Relaxed structures from a DFT study of an ordered monolayer of the phosphonic acid C6H7O3P (R-PO(OH)2 → RPO3* + H2, R = phenyl) on bare Cu(100)

They can include metastable forms, forms that only their symmetry keeps from distorting, and reference structures, such as a clean host or a free molecule. Many lattices were held, and may come from another functional. Learned potentials proposed many of the starting structures, and made any amorphous part.

A slab (12 C, 24 Cu, 10 H, 6 O and 2 P atoms), relaxed in rev-vdW-DF2 with the first 12 atoms held:
54
Lattice="5.035 0 0 0 7.5525 0 0 0 30" pbc="T T F"
Cu 1.259 1.259 1
Cu 3.776 1.259 1
Cu 1.259 3.776 1
Cu 3.776 3.776 1
Cu 1.259 6.294 1
Cu 3.776 6.294 1
Cu 0 0 2.78
Cu 2.518 0 2.78
Cu 0 2.518 2.78
Cu 2.518 2.518 2.78
Cu 0 5.035 2.78
Cu 2.518 5.035 2.78
Cu 3.766 1.289 4.646
Cu 1.252 6.292 4.57
Cu 3.788 6.283 4.567
Cu 1.243 1.3 4.656
Cu 1.268 3.748 4.651
Cu 3.785 3.744 4.664
Cu 2.55 5.126 6.333
Cu 2.562 0.04 6.351
Cu 0.061 5.037 6.432
Cu 4.954 7.463 6.379
Cu 5.002 2.502 6.58
Cu 2.488 2.535 6.679
O 1.416 6.763 7.764
O 2.549 4.122 7.986
O 4.871 1.113 8.056
O 5.034 3.883 8.088
O 2.332 1.468 8.372
P 1.155 0.522 8.623
O 3.984 6.097 8.74
P 3.817 4.598 8.775
H 1.781 3.001 10.18
C 0.997 0.209 10.373
H 4.153 1.266 10.54
C 3.631 4.066 10.481
H 2.857 6.674 10.48
C 2.522 3.327 10.912
C 2.004 7.056 11.045
C 4.937 0.726 11.076
H 0.379 5.129 11.088
C 4.565 4.528 11.419
C 2.369 3.034 12.267
C 1.904 6.853 12.421
C 4.859 0.532 12.456
H 1.507 2.452 12.594
C 4.403 4.237 12.772
H 2.681 6.281 12.934
H 4.008 0.937 13.002
C 0.819 7.371 13.128
C 3.304 3.489 13.198
H 0.106 4.599 13.492
H 0.742 7.216 14.208
H 3.175 3.258 14.26

A slab (12 C, 24 Cu, 10 H, 6 O and 2 P atoms), relaxed in rev-vdW-DF2 with the first 12 atoms held:
54
Lattice="5.035 0 0 0 7.5525 0 0 0 30" pbc="T T F"
Cu 1.259 1.259 1
Cu 3.776 1.259 1
Cu 1.259 3.776 1
Cu 3.776 3.776 1
Cu 1.259 6.294 1
Cu 3.776 6.294 1
Cu 0 0 2.78
Cu 2.518 0 2.78
Cu 0 2.518 2.78
Cu 2.518 2.518 2.78
Cu 0 5.035 2.78
Cu 2.518 5.035 2.78
Cu 1.232 3.739 4.636
Cu 3.76 3.73 4.645
Cu 1.268 6.314 4.563
Cu 3.774 6.305 4.568
Cu 1.281 1.284 4.674
Cu 3.784 1.28 4.664
Cu 2.433 5.091 6.303
Cu 0.056 7.48 6.337
Cu 0.037 5.02 6.363
Cu 2.6 7.523 6.505
Cu 2.47 2.524 6.585
Cu 4.986 2.542 6.664
O 3.85 5.916 7.727
O 5.024 0.992 7.967
O 2.318 3.969 8.024
O 2.476 1.198 8.131
O 4.821 3.689 8.334
P 3.615 4.601 8.595
O 1.374 6.553 8.748
P 1.234 0.503 8.788
H 4.204 2.1 10.143
C 3.434 4.902 10.344
C 1.012 1.037 10.488
H 1.553 3.842 10.462
H 0.254 5.991 10.5
C 4.929 1.776 10.891
C 2.325 4.376 11.02
C 4.426 5.602 11.043
H 2.781 7.527 11.137
C 1.924 0.574 11.448
C 4.741 2.066 12.243
C 2.219 4.554 12.4
C 4.297 5.791 12.42
H 3.87 2.645 12.549
C 1.728 0.862 12.797
H 1.359 4.142 12.924
H 0.027 6.358 12.953
C 3.198 5.264 13.098
C 0.618 1.609 13.196
H 2.448 0.499 13.534
H 3.1 5.407 14.179
H 0.461 1.837 14.255

A slab (12 C, 24 Cu, 10 H, 6 O and 2 P atoms), relaxed in rev-vdW-DF2 with the first 12 atoms held:
54
Lattice="5.035 0 0 0 7.5525 0 0 0 30" pbc="T T F"
Cu 1.259 1.259 1
Cu 3.776 1.259 1
Cu 1.259 3.776 1
Cu 3.776 3.776 1
Cu 1.259 6.294 1
Cu 3.776 6.294 1
Cu 0 0 2.78
Cu 2.518 0 2.78
Cu 0 2.518 2.78
Cu 2.518 2.518 2.78
Cu 0 5.035 2.78
Cu 2.518 5.035 2.78
Cu 1.265 3.75 4.583
Cu 3.767 3.748 4.598
Cu 1.249 6.326 4.599
Cu 3.778 6.328 4.609
Cu 1.297 1.252 4.68
Cu 3.755 1.257 4.676
Cu 5.033 2.547 6.331
Cu 2.499 4.997 6.254
Cu 0.044 5.02 6.386
Cu 5.022 7.5 6.455
Cu 2.546 7.544 6.602
Cu 2.572 2.595 6.835
O 2.483 6.034 7.937
O 2.31 1.109 8.241
O 0.217 2.546 8.187
O 4.825 5.078 8.25
O 0 0.053 8.378
O 2.707 3.636 8.504
P 3.37 4.999 8.725
P 0.85 1.27 8.769
C 0.864 1.49 10.546
H 4.055 2.615 10.475
C 3.333 5.318 10.488
H 0.149 6.414 10.486
H 1.49 4.223 10.778
H 2.706 0.416 10.905
C 4.846 2.219 11.117
C 4.37 6.031 11.101
C 2.287 4.793 11.261
C 1.883 0.974 11.354
C 4.824 2.443 12.493
C 4.352 6.235 12.48
C 2.283 4.991 12.642
C 1.849 1.197 12.732
H 4.011 3.027 12.927
H 0.123 6.801 12.948
H 1.469 4.579 13.239
C 0.807 1.932 13.3
C 3.312 5.712 13.251
H 2.651 0.803 13.357
H 3.301 5.868 14.334
H 0.794 2.114 14.379

A slab (12 C, 28 Cu, 10 H, 6 O and 2 P atoms), relaxed in rev-vdW-DF2 with the first 14 atoms held:
58
Lattice="-7.5525 2.5175 0 -2.5175 -5.035 0 0 0 30" pbc="T T F"
Cu -3.776 -3.776 1
Cu -8.811 -1.259 1
Cu -6.294 -1.259 1
Cu -3.776 -1.259 1
Cu -1.259 -1.259 1
Cu -6.294 1.259 1
Cu -3.776 1.259 1
Cu -7.553 -2.517 2.78
Cu -5.035 -2.518 2.78
Cu -2.518 -2.518 2.78
Cu -7.553 0 2.78
Cu -5.035 0 2.78
Cu -2.518 0 2.78
Cu 0 0 2.78
Cu -6.308 -3.76 4.611
Cu -3.761 -3.794 4.612
Cu -6.322 -1.251 4.644
Cu -3.774 -1.259 4.59
Cu -1.231 -1.267 4.647
Cu -8.802 -1.273 4.663
Cu -6.303 1.275 4.661
Cu -4.987 -2.558 6.383
Cu -2.557 -2.511 6.397
Cu -4.998 -0.007 6.391
Cu -2.567 0.043 6.392
Cu -2.508 -4.983 6.521
Cu -7.561 -2.572 6.523
Cu -7.552 -0.002 6.562
O -1.49 -2.389 8.006
O -6.06 -0.127 8.004
O -4.761 -2.319 8.286
O -2.787 -0.197 8.297
O -7.316 -2.303 8.412
O -0.232 -0.213 8.409
P -6.013 -1.53 8.727
P -1.533 -0.986 8.73
H -9.258 -0.98 10.187
H -5.837 0.98 10.188
C -1.62 -1.354 10.48
C -5.911 -1.165 10.476
C -1.699 -2.684 10.919
C -5.831 0.164 10.918
H -5.99 -3.251 11.046
H -4.039 -4.306 11.056
C -5.907 -2.22 11.398
C -1.605 -0.302 11.407
C -1.761 -2.949 12.288
C -5.751 0.424 12.287
H -9.365 -1.466 12.633
H -5.697 1.458 12.635
C -5.812 -1.948 12.762
C -1.681 -0.578 12.771
C -1.757 -1.902 13.212
C -5.735 -0.626 13.206
H -5.805 -2.773 13.48
H -1.671 0.244 13.492
H -1.808 -2.119 14.282
H -5.668 -0.413 14.277

A slab (12 C, 28 Cu, 10 H, 6 O and 2 P atoms), relaxed in rev-vdW-DF2 with the first 14 atoms held:
58
Lattice="-7.5525 2.5175 0 -2.5175 -5.035 0 0 0 30" pbc="T T F"
Cu -3.776 -3.776 1
Cu -8.811 -1.259 1
Cu -6.294 -1.259 1
Cu -3.776 -1.259 1
Cu -1.259 -1.259 1
Cu -6.294 1.259 1
Cu -3.776 1.259 1
Cu -7.553 -2.517 2.78
Cu -5.035 -2.518 2.78
Cu -2.518 -2.518 2.78
Cu -7.553 0 2.78
Cu -5.035 0 2.78
Cu -2.518 0 2.78
Cu 0 0 2.78
Cu -6.31 -3.766 4.602
Cu -3.758 -3.777 4.603
Cu -3.781 -1.262 4.617
Cu -1.245 -1.288 4.641
Cu -6.304 -1.231 4.649
Cu -8.811 -1.254 4.656
Cu -6.294 1.253 4.656
Cu -2.545 0.024 6.334
Cu -2.517 -5.022 6.445
Cu -7.553 -2.531 6.437
Cu -5.003 -2.544 6.378
Cu -2.551 -2.577 6.487
Cu -4.998 0.056 6.488
Cu -7.557 0.01 6.606
O -7.368 -1.516 8.065
O -7.769 1.535 8.083
O -2.593 -0.075 8.219
O -4.992 -2.412 8.276
O -2.147 -2.597 8.394
O -5.434 0.104 8.385
P -5.954 -1.304 8.736
P -1.649 -1.178 8.728
H -4.018 -3.809 10.26
H -7.876 -2.819 10.275
C -6.181 -1.489 10.502
C -1.51 -0.929 10.494
H -1.54 -3.027 11.002
C -7.199 -2.328 10.981
H -4.5 -0.218 11.012
C -1.464 0.393 10.97
C -1.483 -2.007 11.386
C -5.298 -0.862 11.394
C -3.911 -4.412 12.343
C -7.345 -2.516 12.356
H -3.889 -3.386 12.715
H -8.15 -3.155 12.729
C -1.403 -1.766 12.758
C -5.448 -1.063 12.767
C -6.472 -1.885 13.247
C -1.361 -0.454 13.236
H -1.378 -2.609 13.453
H -4.758 -0.575 13.461
H -6.588 -2.036 14.324
H -1.309 -0.267 14.312

A slab (12 C, 28 Cu, 10 H, 6 O and 2 P atoms), relaxed in rev-vdW-DF2 with the first 14 atoms held:
58
Lattice="-7.5525 2.5175 0 -2.5175 -5.035 0 0 0 30" pbc="T T F"
Cu -3.776 -3.776 1
Cu -8.811 -1.259 1
Cu -6.294 -1.259 1
Cu -3.776 -1.259 1
Cu -1.259 -1.259 1
Cu -6.294 1.259 1
Cu -3.776 1.259 1
Cu -7.553 -2.517 2.78
Cu -5.035 -2.518 2.78
Cu -2.518 -2.518 2.78
Cu -7.553 0 2.78
Cu -5.035 0 2.78
Cu -2.518 0 2.78
Cu 0 0 2.78
Cu -6.28 -3.76 4.64
Cu -8.815 -1.259 4.615
Cu -3.794 -1.278 4.644
Cu -1.279 -1.261 4.602
Cu -6.274 1.26 4.606
Cu -3.781 -3.748 4.657
Cu -6.284 -1.282 4.653
Cu -7.632 0.033 6.358
Cu -5.023 0.037 6.394
Cu -2.53 -0.036 6.365
Cu -7.471 2.485 6.373
Cu -7.544 -2.519 6.513
Cu -2.529 -2.517 6.549
Cu -5.036 -2.518 6.674
O -3.609 -2.797 8.202
O -6.499 -2.279 8.18
O -2.315 0.003 8.229
O -9.795 -2.414 8.295
O -7.872 -0.145 8.267
O -5.28 -0.046 8.258
P -3.572 -4.285 8.731
P -6.551 -0.796 8.725
C -3.708 -4.348 10.515
H -5.821 -3.871 10.473
C -6.479 -0.766 10.512
H -4.38 -1.294 10.554
H -9.216 -2.442 10.834
H -8.526 -0.127 10.753
C -4.959 -4.106 11.105
C -5.263 -1.05 11.152
C -2.613 -4.704 11.309
C -7.603 -0.407 11.265
C -5.088 -4.167 12.491
C -5.197 -1.026 12.544
C -2.751 -4.761 12.696
C -7.527 -0.386 12.658
H -3.536 1.086 12.949
H -4.257 -1.278 13.04
H -8.407 -0.104 13.24
C -3.985 -4.484 13.288
H -9.446 -2.525 13.31
C -6.328 -0.704 13.297
H -6.271 -0.693 14.39
H -1.574 0.509 14.375

A slab (12 C, 32 Cu, 10 H, 6 O and 2 P atoms), relaxed in rev-vdW-DF2 with the first 16 atoms held:
62
Lattice="5.035 0 0 0 10.07 0 0 0 30" pbc="T T F"
Cu 1.259 1.259 1
Cu 3.776 1.259 1
Cu 1.259 3.776 1
Cu 3.776 3.776 1
Cu 1.259 6.294 1
Cu 3.776 6.294 1
Cu 1.259 8.811 1
Cu 3.776 8.811 1
Cu 0 0 2.78
Cu 2.518 0 2.78
Cu 0 2.518 2.78
Cu 2.518 2.518 2.78
Cu 0 5.035 2.78
Cu 2.518 5.035 2.78
Cu 0 7.553 2.78
Cu 2.518 7.553 2.78
Cu 1.254 1.263 4.632
Cu 3.772 1.254 4.632
Cu 1.274 3.775 4.623
Cu 3.77 3.775 4.617
Cu 1.256 6.289 4.625
Cu 3.773 6.298 4.624
Cu 1.253 8.813 4.617
Cu 3.792 8.813 4.622
Cu 2.525 0.011 6.432
Cu 0.007 2.506 6.433
Cu 2.491 2.456 6.448
Cu 0.009 5.051 6.423
Cu 2.494 5.092 6.441
Cu 2.528 7.536 6.421
Cu 5.011 7.494 6.439
Cu 5.009 0.06 6.452
O 2.459 8.799 7.95
O 4.976 3.786 7.952
O 0.316 7.491 8.349
O 0.287 0.01 8.367
O 2.804 2.504 8.362
O 2.833 5.093 8.353
P 3.579 3.788 8.716
P 1.063 8.795 8.716
H 0.358 5.436 10.224
H 2.886 7.143 10.204
C 3.992 3.794 10.456
C 1.479 8.778 10.455
C 4.932 4.729 10.922
C 2.423 7.841 10.909
H 0.17 0.351 10.972
H 2.688 2.14 10.954
C 3.41 2.869 11.334
C 0.895 9.691 11.343
C 0.25 4.733 12.271
C 2.778 7.823 12.258
H 0.991 5.452 12.632
H 3.521 7.103 12.611
C 3.769 2.884 12.684
C 1.255 9.662 12.692
C 4.703 3.813 13.15
C 2.192 8.73 13.148
H 0.799 0.303 13.386
H 3.315 2.163 13.369
H 4.987 3.819 14.206
H 2.476 8.714 14.203

A slab (12 C, 32 Cu, 10 H, 6 O and 2 P atoms), relaxed in rev-vdW-DF2 with the first 16 atoms held:
62
Lattice="-7.5525 5.035 0 -2.5175 -5.035 0 0 0 30" pbc="T T F"
Cu -3.776 -3.776 1
Cu -6.294 -1.259 1
Cu -3.776 -1.259 1
Cu -1.259 -1.259 1
Cu -8.811 1.259 1
Cu -6.294 1.259 1
Cu -3.776 1.259 1
Cu -6.294 3.776 1
Cu -5.035 -2.518 2.78
Cu -2.517 -2.518 2.78
Cu -7.552 0 2.78
Cu -5.035 0 2.78
Cu -2.518 0 2.78
Cu 0 0 2.78
Cu -7.552 2.518 2.78
Cu -5.035 2.518 2.78
Cu -3.787 -3.773 4.627
Cu -6.298 -1.26 4.612
Cu -3.76 -1.255 4.621
Cu -1.264 -1.255 4.614
Cu -8.816 1.253 4.619
Cu -6.296 1.265 4.624
Cu -3.779 1.254 4.631
Cu -6.279 3.775 4.619
Cu -2.519 -5.027 6.431
Cu -2.537 -2.575 6.422
Cu -5.018 -2.519 6.436
Cu -5.036 0.01 6.428
Cu -7.587 0.058 6.431
Cu -7.535 2.508 6.427
Cu -5.053 2.461 6.448
Cu -2.551 0.067 6.466
O -5.088 -1.25 7.977
O -7.607 3.771 7.967
O -2.205 -2.581 8.324
O -7.246 0.049 8.331
O -2.217 0.013 8.382
O -4.744 2.499 8.362
P -1.457 -1.287 8.718
P -6.493 -1.246 8.719
H -4.28 -0.132 10.224
H -8.408 1.526 10.445
C -1.097 -1.356 10.468
C -6.14 -1.22 10.472
H -1.243 0.786 10.756
C -4.977 -0.586 10.937
H -5.421 2.728 11.001
C -8.379 2.433 11.056
C -1.042 -0.18 11.23
C -7.04 -1.808 11.374
C -4.716 -0.549 12.307
C -8.067 2.368 12.414
C -0.73 -0.256 12.589
C -6.771 -1.761 12.742
H -3.805 -0.066 12.669
H -7.853 1.397 12.871
H -3.203 -4.376 13.184
C -5.611 -1.135 13.207
C -8.024 3.538 13.179
H -4.952 2.812 13.444
H -7.781 3.483 14.244
H -5.4 -1.106 14.28

A slab (12 C, 32 Cu, 10 H, 6 O and 2 P atoms), relaxed in rev-vdW-DF2 with the first 16 atoms held:
62
Lattice="2.5175 10.07 0 -5.035 0 0 0 0 30" pbc="T T F"
Cu -3.776 1.259 1
Cu -1.259 1.259 1
Cu -3.776 3.776 1
Cu -1.259 3.776 1
Cu -1.259 6.294 1
Cu 1.259 6.294 1
Cu -1.259 8.811 1
Cu 1.259 8.811 1
Cu -2.518 0 2.78
Cu 0 0 2.78
Cu -2.518 2.518 2.78
Cu 0 2.518 2.78
Cu -2.518 5.035 2.78
Cu 0 5.035 2.78
Cu -2.518 7.553 2.78
Cu 0 7.553 2.78
Cu -3.772 1.263 4.611
Cu -1.256 1.255 4.612
Cu -3.76 3.786 4.626
Cu -1.266 3.784 4.627
Cu -1.266 8.804 4.626
Cu 1.275 8.801 4.627
Cu -1.271 6.294 4.658
Cu 1.246 6.294 4.669
Cu -2.485 0.001 6.41
Cu -0.015 0.073 6.418
Cu -2.536 2.446 6.415
Cu 0.026 2.517 6.409
Cu -2.555 5.056 6.499
Cu -0.006 5.069 6.478
Cu -2.561 7.534 6.496
Cu -0.016 7.519 6.476
O -0.041 3.741 7.972
O -0.042 8.844 7.971
O -4.636 0.235 8.307
O -2.126 2.291 8.302
O -2.27 4.864 8.407
O -2.28 7.734 8.402
P -1.438 3.606 8.723
P -1.438 8.984 8.723
H 0.588 4.939 10.314
H 0.589 7.627 10.28
C -1.054 3.532 10.47
C -1.049 9.036 10.469
H -0.068 0.419 10.933
H -2.591 2.069 10.899
C -0.014 4.32 10.986
C -0.009 8.235 10.966
C -1.795 2.693 11.314
C -1.788 9.856 11.333
C 0.278 8.248 12.331
C 0.27 4.278 12.35
C -1.503 2.657 12.678
H 1.098 7.638 12.717
C -1.493 9.861 12.697
H 1.09 4.878 12.751
C -0.475 3.451 13.196
C -0.465 9.056 13.196
H -2.081 2.001 13.334
H -4.588 0.432 13.368
H -0.246 3.419 14.264
H -0.235 9.065 14.264
